Relaxed structures: amorphous As34S43Se23

A learned potential made each cell by melting and quenching, and DFT then relaxed it at 0 K.

A cell of the glass, with its volume free (As34S43Se23), relaxed in r2SCAN+rVV10:
100
Lattice="14.0568 0 0 0 14.0568 0 0 0 14.0568" pbc="T T T"
S 4.232 12.449 0.483
As 13.623 9.588 0.589
S 0.718 11.538 0.575
Se 4.573 10.353 0.901
S 1.448 8.349 1.021
Se 7.478 3.387 1.134
S 8.533 11.661 1.216
As 11.056 3.832 1.291
As 5.134 4.169 1.328
As 13.143 0.855 1.484
As 0.343 6.463 1.646
Se 1.51 0.566 1.749
As 2.403 2.861 1.653
S 10.456 8.329 1.684
S 13.153 3.125 1.843
Se 11.794 11.525 2.609
Se 9.463 6.642 2.715
S 5.774 10.371 2.788
Se 9.947 0.791 2.924
S 6.368 0.062 3.019
As 9.625 12.468 3.014
S 11.059 5.173 3.148
S 6.089 6.558 3.245
Se 4.24 2.981 3.266
Se 2.127 6.069 3.251
As 10.932 9.439 3.612
As 7.794 1.629 3.781
Se 13.093 8.383 4.024
S 4.579 11.419 4.09
S 1.248 4.573 4.612
S 12.867 0.484 4.682
As 4.904 7.909 4.681
Se 8.666 11.574 4.819
As 6.256 5.029 4.954
As 6.034 12.998 4.959
As 1.012 0.562 5.305
As 0.057 10.218 5.277
As 12.58 2.686 5.443
S 6.648 8.983 5.642
S 4.261 0.194 5.861
S 8.143 5.643 6.015
S 7.77 1.233 6.058
As 0.58 6.221 6.099
S 4.675 6.152 6.137
Se 12.056 10.923 6.281
As 9.861 0.536 6.601
S 1.043 12.823 6.744
S 10.796 2.589 6.843
Se 12.372 5.646 6.821
S 9.577 8.61 6.795
Se 0.473 2.305 6.893
As 7.581 7.559 7.168
S 2.739 8.747 7.252
Se 0.555 9.13 7.379
As 12.95 12.934 7.39
S 6.044 11.859 7.702
As 4.432 13.46 7.962
S 1.375 5.614 8.166
As 3.085 10.515 8.635
S 9.165 0.432 8.816
As 13.484 4.645 8.772
As 10.58 9.031 8.802
S 5.302 10.503 9.088
Se 9.634 11.245 9.079
S 5.533 0.956 9.223
S 9.248 6.203 9.324
Se 13.446 11.875 9.493
Se 3.657 2.098 9.577
S 10.968 0.36 9.731
Se 5.569 6.323 9.759
As 7.527 4.98 10.116
S 9.085 8.067 10.22
As 2.155 0.287 10.253
Se 0.291 1.824 10.303
S 2.621 9.291 10.51
As 11.295 12.263 10.516
S 12.833 5.949 10.584
S 10.397 3.433 10.995
S 2.444 5.114 11.073
As 4.608 5.141 11.689
As 12.327 4.249 12.004
S 2.85 10.651 12.003
Se 13.43 9.518 12.236
Se 6.834 11.247 12.195
As 8.51 13.009 12.212
S 7.827 5.398 12.337
As 0.686 11.573 12.359
S 2.217 0.205 12.535
S 9.608 2.298 12.478
As 1.922 6.775 12.583
As 5.37 13.084 12.623
As 0.659 1.892 12.702
As 7.443 3.213 12.778
S 12.885 0.706 13.27
Se 4.253 6.949 13.268
S 7.159 0.217 13.475
Se 11.415 5.639 13.722
S 9.892 12.078 13.815
S 3.961 2.692 14.039
S 1.074 5.194 13.957

A cell of the glass, with its volume free (As34S43Se23), relaxed in r2SCAN+rVV10:
100
Lattice="13.8585 0 0 0 13.8585 0 0 0 13.8585" pbc="T T T"
Se 0.39 10.164 0.157
S 11.026 11.932 0.253
Se 3.347 6.512 0.375
As 10.952 6.383 0.612
S 0.612 0.429 0.689
Se 8.808 1.667 0.698
As 2.016 2.249 0.731
As 2.295 11.518 0.677
S 8.582 9.178 0.86
Se 4.193 4.666 1.392
S 6.475 4.971 1.407
S 4.91 13.758 1.394
S 7.011 10.24 1.645
As 10.786 0.679 1.663
As 12.698 11.208 1.692
S 6.773 6.856 2.024
Se 0.727 3.771 2.07
Se 2.595 7.941 2.303
S 11.729 9.257 2.266
As 6.968 13.497 2.476
S 11.732 5.87 2.715
S 9.837 13.174 3.256
Se 11.116 2.393 3.439
S 7.096 1.678 3.561
As 0.06 1.1 3.818
S 5.139 2.237 3.828
Se 9.935 5.338 3.836
As 7.672 10.317 3.825
Se 0.851 10.288 3.924
Se 2.225 13.818 3.911
As 2.104 3.73 4.079
S 3.219 6.894 4.077
As 12.807 8.784 4.218
As 6.933 6.79 4.325
Se 6.253 12.193 4.404
S 9.143 7.293 4.64
S 6.125 8.862 4.717
S 1.623 5.812 4.828
As 10.709 0.57 4.968
S 12.77 13.402 4.988
S 11.507 10.219 5.454
Se 0.515 2.721 5.59
S 4.804 2.474 5.828
As 0.782 10.719 6.337
As 2.315 13.756 6.316
S 2.895 11.552 6.522
Se 4.634 0.498 6.79
As 8.686 3.961 6.826
S 1.369 8.594 6.839
S 12.053 7.182 7.114
Se 11.065 3.791 7.301
As 6.011 10.829 7.309
As 11.057 9.17 7.408
S 8.053 9.838 7.416
S 10.082 12.569 7.649
S 5.135 5.777 7.752
S 7.747 2.184 7.948
Se 4.539 9.058 8.129
Se 13.16 0.576 8.212
Se 0.412 4.32 8.415
S 8.547 5.51 8.497
As 13.765 7.934 8.46
As 10.776 0.503 8.894
S 4.812 4.117 8.862
S 12.669 9.87 8.891
As 8.693 11.317 9.04
S 6.647 12.266 8.993
As 5.962 7.435 9.168
As 10.245 4.395 9.545
As 6.808 3.281 9.693
S 2.135 1.761 9.806
As 13.784 2.284 9.785
As 1.351 11.802 9.901
Se 1.501 5.314 10.227
S 5.541 1.5 10.382
S 11.354 6.17 10.376
S 3.486 12.357 10.439
S 1.68 9.681 10.728
As 9.101 8.214 10.763
S 4.75 6.984 11.042
As 3.879 10.175 11.034
As 11.038 13.17 11.051
As 2.76 3.383 11.232
S 7.206 9.443 11.33
S 8.78 13.521 11.384
S 0.265 12.825 11.64
As 12.512 4.908 12.03
Se 8.256 6.324 12.046
S 11.515 1.248 12.139
S 10.63 9.242 12.123
As 9.249 1.761 12.167
Se 6.127 1.716 12.534
As 6.325 7.717 12.561
S 1.102 3.261 12.78
As 1.998 13.442 12.934
As 9.314 10.711 13.215
Se 5.671 13.314 13.265
Se 13.132 6.756 13.446
S 10.919 4.283 13.528
Se 3.999 10.193 13.488

A cell of the glass, with its volume free (As34S43Se23), relaxed in r2SCAN+rVV10:
100
Lattice="13.872 0 0 0 13.872 0 0 0 13.872" pbc="T T T"
S 2.01 10.054 0.088
As 3.575 6.956 0.337
S 6.591 2.315 0.397
As 9.491 4.674 0.408
As 11.665 0.927 0.675
S 0.613 3.055 0.779
As 5.354 9.813 0.922
S 4.725 5.057 0.975
S 10.928 6.341 1
Se 1.263 6.518 0.954
Se 4.14 12.662 1.188
S 12.654 9.071 1.267
S 12.311 12.747 1.516
As 10.506 9.783 1.73
S 1.561 10.972 1.844
Se 9.659 1.296 1.936
S 7.201 10.218 2.133
As 1.576 4.54 2.29
Se 4.385 8.019 2.313
Se 3.685 0.611 2.633
As 1.238 0.563 2.827
Se 0.161 9.528 2.892
Se 10.826 11.886 2.882
S 7.135 13.526 3.044
As 10.68 3.078 3.188
As 10.316 6.309 3.222
S 8.046 6.346 3.27
Se 7.477 4.178 3.413
S 13.579 4.947 3.522
As 6.177 11.573 3.695
Se 10.297 8.646 3.865
S 12.108 1.738 4.293
S 1.685 2.209 4.335
Se 0.539 12.742 4.441
S 8.981 3.306 4.76
As 6.735 0.911 4.894
As 13.658 3.239 5.08
S 7.697 10.854 5.238
Se 3.665 5.483 5.633
Se 4.358 9.703 5.689
As 1.985 9.969 5.693
As 13.168 7.803 5.836
S 5.334 13.347 5.984
As 4.291 3.137 6.131
Se 8.587 0.312 6.331
S 11.08 5.358 6.359
Se 6.633 6.954 6.426
As 1.672 13.398 6.447
Se 11.762 9.65 6.53
S 1.329 8.106 6.852
As 7.167 12.317 6.931
S 12.684 6.177 7.352
S 1.549 11.358 7.439
S 11.962 13.1 7.36
S 2.505 2.934 7.508
As 8.2 8.49 7.471
As 2.22 5.218 7.568
As 4.912 8.184 7.58
Se 13.682 0.537 7.719
Se 6.072 3.173 7.772
As 9.421 5.114 8.032
S 12.117 9.734 8.717
S 6.516 9.261 8.816
S 9.447 11.599 8.869
S 3.923 5.629 9.036
S 9.289 7.114 8.993
As 11.71 11.903 9.285
S 2.835 0.205 9.6
S 10.869 4.515 9.677
As 4.952 13.17 9.69
Se 10.701 2.327 9.753
As 4.769 2.849 9.798
S 8.596 13.057 10.02
As 0.9 8.647 10.053
S 0.773 6.325 10.279
S 6.103 1.095 10.499
S 1.042 11.541 10.835
Se 3.197 8.742 10.879
As 2.924 6.321 10.966
S 0.458 2.676 11.197
Se 6.083 4.398 11.189
S 4.831 11.972 11.631
As 2.105 13.405 11.617
S 0.115 0.749 11.708
As 7.938 11.577 11.726
S 13.437 8.806 11.905
As 9.64 2.177 11.986
Se 9.858 8.698 12.071
S 10.719 0.256 12.597
Se 10.142 10.975 12.592
S 3.391 2.333 12.716
S 8.32 5.917 12.743
As 1.616 3.808 12.797
As 0.128 10.773 12.795
S 11.044 3.694 12.948
Se 6.316 8.695 12.897
As 5.382 13.697 13.118
As 5.22 3.528 13.271
S 7.524 12.99 13.441
As 8.41 7.894 13.833

A cell of the glass, with its volume free (As34S43Se23), relaxed in r2SCAN+rVV10:
100
Lattice="13.8714 0 0 0 13.8714 0 0 0 13.8714" pbc="T T T"
S 9.679 5.843 0.343
S 12.634 1.854 0.535
Se 7.234 3.19 0.708
S 2.119 2.085 0.787
S 0.861 10.182 1.021
S 6.371 6.695 1.068
As 6.18 12.895 1.176
As 8.481 7.503 1.336
As 12.495 10.341 1.333
As 2.592 13.799 1.468
S 0.602 5.608 1.551
S 11.966 8.137 1.592
S 4.714 0.399 2.195
Se 4.114 4.359 2.213
S 8.026 13.754 2.308
As 6.463 4.847 2.37
S 3.605 8.972 2.397
S 9.118 10.563 2.697
As 13.642 7.295 2.895
As 11.475 12.946 3.008
As 5.74 8.967 3.176
S 9.412 2.743 3.424
As 0.29 4.318 3.382
Se 13.196 0.731 3.466
S 8.794 7.078 3.534
S 12.711 11.086 3.472
Se 7.503 1.618 3.627
As 3.067 10.627 3.9
S 12.448 5.681 3.984
As 10.015 8.981 4.107
S 2.796 2.021 4.197
S 5.26 10.896 4.364
As 8.413 11.859 4.459
As 3.73 4.064 4.582
Se 5.079 7.225 4.737
S 0.726 13.437 4.739
S 1.85 5.347 4.825
S 10.304 13.137 4.915
Se 10.244 2.731 5.456
Se 2.505 9.3 5.898
As 1.681 1.195 6.023
S 7.277 4.685 6.047
As 9.52 4.972 6.028
Se 8.785 9.908 5.974
As 6.955 6.93 6.206
Se 13.384 8.147 6.217
As 0.406 10.382 6.509
Se 3.136 13.205 6.692
As 5.144 0.617 6.833
S 6.481 12.641 7.031
As 11.164 7.853 7.174
Se 0.881 4.499 7.319
As 12.154 0.305 7.584
S 2.942 3.621 7.643
S 11.634 11.96 7.646
As 5.697 9.43 7.781
S 11.928 5.812 7.868
S 8.072 13.566 7.909
S 10.167 4.817 8.229
Se 5.562 7.051 8.198
S 7.659 2.75 8.492
S 0.692 10.276 8.751
S 0.158 13.791 8.759
S 4.975 0.757 9.12
Se 10.679 1.223 9.329
Se 10.962 9.024 9.281
Se 4.009 10.273 9.274
Se 7.457 10.028 9.367
As 13.051 11.803 9.433
S 0.255 3.749 9.46
As 2.17 2.525 9.555
S 6.777 4.22 9.582
As 7.131 0.897 9.696
S 2.106 6.872 10.171
As 12.754 7.798 10.367
As 5.821 11.338 10.503
Se 9.429 12.172 11.041
Se 8.132 6.881 11.14
S 3.293 3.671 11.156
As 8.22 4.496 11.337
As 11.162 13.844 11.307
As 3.779 7.837 11.402
S 11.713 6.146 11.554
As 1.768 5.253 11.732
Se 12.913 9.604 11.979
S 2.644 9.655 12.243
S 1.093 13.588 12.335
As 10.064 7.333 12.526
Se 4.625 1.118 12.601
S 5.85 10.239 12.619
S 6.459 3.879 12.667
Se 9.757 1.294 12.758
S 7.81 9.813 12.825
S 6.419 13.766 12.933
As 0.618 1.871 13.03
As 3.165 13.076 13.017
S 11.3 2.811 13.192
Se 3.382 6.297 13.246
As 0.901 8.628 13.214
Se 9.021 11.607 13.343

A cell of the glass, with its volume free (As34S43Se23), relaxed in r2SCAN+rVV10:
100
Lattice="14.0937 0 0 0 14.0937 0 0 0 14.0937" pbc="T T T"
S 2.934 7.137 0.025
As 10.315 11.542 0.09
As 6.543 8.572 0.272
As 1.359 1.173 0.523
S 13.12 1.444 0.73
As 7.37 3.955 0.884
S 1.692 13.045 0.883
As 1.024 7.642 1.114
S 8.663 2.336 1.86
Se 5.384 3.705 2.237
Se 0.992 5.511 2.278
Se 5.794 7.645 2.363
S 9.127 8.843 2.525
S 2.123 1.778 2.584
As 10.321 3.731 2.601
S 2.001 9 2.646
S 13.19 11.025 2.634
S 12.705 7.922 2.975
S 6.637 11.078 3.06
As 8.565 12.159 3.08
S 13.16 5.992 3.404
S 9.909 10.342 3.639
S 9.133 5.345 3.714
Se 13.575 0.177 3.756
As 7.232 8.94 3.773
As 1.914 13.96 3.754
S 5.74 0.536 3.875
As 0.155 9.429 3.902
As 6.532 2.682 4.073
S 12.652 12.306 4.16
S 10.85 2.691 4.547
Se 8.88 12.987 5.414
Se 4.52 8.027 5.509
As 10.123 4.576 5.633
Se 4.98 3.597 5.749
S 1.273 6.938 5.73
Se 2.567 0.97 5.805
As 5.933 0.2 6.111
As 6.661 5.243 6.243
Se 10.02 8.153 6.197
S 7.03 12.277 6.309
As 2.397 8.794 6.412
S 3.831 13.399 6.482
As 13.289 6.96 6.669
S 8.295 3.769 6.821
As 11.46 9.979 6.849
S 13.221 3.788 7.262
As 13.935 13.602 7.401
S 11.973 0.682 7.535
S 13.344 8.946 7.726
As 5.267 8.153 7.823
Se 10.2 6.887 8.162
Se 5.784 5.81 8.423
S 3.108 8.265 8.512
Se 13.832 5.499 8.573
S 0.836 1.084 8.727
S 10.258 10.46 8.675
As 12.967 2.208 8.923
As 8.719 14.02 8.946
Se 5.002 11.774 9.105
Se 13.521 11.988 9.144
Se 1.705 11.375 9.158
As 2.75 4.702 9.439
Se 6.596 0.981 9.481
S 9.818 1.887 9.463
As 3.195 13.277 9.67
As 7.895 2.94 10.023
As 10.133 8.596 9.951
S 4.419 3.288 10.212
Se 7.751 8.815 10.487
S 1.244 3.485 10.719
S 9.038 12.632 10.671
Se 10.932 5.028 10.905
S 2.897 6.423 10.927
Se 13.415 8.196 11.229
As 5.445 11.732 11.493
As 7.875 6.687 11.637
S 12.696 0.532 11.714
As 2.988 2.344 11.673
As 13.129 5.824 11.71
Se 4.288 9.681 11.918
S 3.788 13.197 11.905
S 0.409 13.744 11.957
Se 8.527 2.346 12.299
S 11.491 10.94 12.275
As 8.142 13.362 12.651
As 1.918 5.594 12.79
S 12.824 2.216 12.955
Se 5.922 6.661 13.04
S 9.432 7.292 13.188
As 12.752 9.321 13.243
As 10.352 5.202 13.258
S 0.676 10.437 13.28
S 6.599 2.58 13.359
S 8.197 11.218 13.502
Se 3.311 3.827 13.604
As 13.937 12.458 13.814
S 10.086 13.758 13.792
S 12.447 5.813 13.875
S 4.69 9.914 14.06

A cell of the glass, with its volume free (As34S43Se23), relaxed in r2SCAN+rVV10:
100
Lattice="13.9669 0 0 0 13.9669 0 0 0 13.9669" pbc="T T T"
S 13.014 1.388 0.079
S 5.713 9.209 0.239
S 10.916 6.742 0.373
As 6.48 7.046 0.423
Se 10.437 12.762 0.38
S 0.201 8.903 0.507
As 10.96 9.048 0.521
S 4.775 1.327 0.895
Se 2.182 3.564 0.977
As 13.888 4.342 1.056
S 7.083 3.983 1.262
S 8.924 9.347 1.377
S 13.785 12.459 1.372
S 4.622 6.348 1.536
S 1.397 7.589 1.589
As 12.023 0.112 1.652
S 9.837 2.099 1.675
S 5.865 12.412 1.863
As 6.625 0.577 2.053
S 10.777 3.789 2.33
S 0.113 6.254 2.379
Se 1.417 13.47 2.445
As 2.2 2.255 3.044
As 7.284 11.499 3.456
As 9.15 4.748 3.607
Se 6.806 8.135 3.623
As 5.392 6.185 3.687
S 3.223 10.366 3.69
S 8.678 13.118 3.716
S 0.099 2.738 3.785
Se 10.43 6.766 3.876
S 5.594 1.278 3.998
As 10.889 10.414 4.078
As 3.719 12.505 4.192
Se 12.86 9.045 4.45
S 3.522 7.086 4.69
Se 3.132 3.817 4.781
As 0.819 4.519 5.033
S 11.79 12.169 5.174
As 8.548 7.493 5.264
S 9.568 3.416 5.415
As 4.177 9.117 5.38
S 5.791 11.993 5.381
As 6.741 0.165 5.612
As 13.698 10.956 5.687
Se 9.351 9.661 5.884
Se 7.504 3.169 6.069
Se 2.347 12.792 6.212
S 13.672 3.528 6.775
As 2.987 1.037 6.925
Se 2.271 9.014 6.897
Se 5.33 0.805 7.503
As 12.522 6.748 7.475
S 10.341 6.014 7.63
Se 12.735 10.799 7.921
As 8.798 13.458 8.148
S 10.556 0.887 8.194
As 4.895 3.969 8.238
Se 7.34 4.288 8.212
S 13.705 4.948 8.245
Se 7.16 7.356 8.395
S 6.751 9.563 8.414
S 2.996 10.497 8.384
S 4.058 6.029 8.779
S 2.188 0.711 9.059
As 9.486 7.402 9.194
As 0.155 9.309 9.196
Se 9.624 11.535 9.441
S 1.629 2.639 9.467
S 12.621 7.61 9.546
S 7.853 0.677 9.842
As 9.572 2.148 9.84
Se 5.6 12.193 9.872
S 3.539 9.327 9.996
S 5.061 3.045 10.295
As 5.744 9.826 10.409
As 2.736 5.807 10.552
S 11.197 12.549 10.578
S 9.139 5.827 10.874
As 3.052 3.367 11.157
Se 11.115 4.971 11.217
Se 13.745 10.38 11.345
As 2.817 12.358 11.657
S 10.584 1.592 11.858
S 5.013 12.96 11.855
S 8.355 8.716 12.126
Se 10.39 9.516 12.144
As 9.763 13.447 12.083
S 5.864 6.188 12.346
S 3.859 6.77 12.28
As 12.226 6.724 12.519
As 1.426 9.043 12.537
S 7.457 2.054 12.74
Se 0.212 5.266 12.829
Se 1.982 0.338 12.883
As 13.776 13.47 13.05
Se 2.6 10.899 13.548
As 7.621 10.233 13.635
As 5.644 3.078 13.719
As 8.87 3.361 13.904
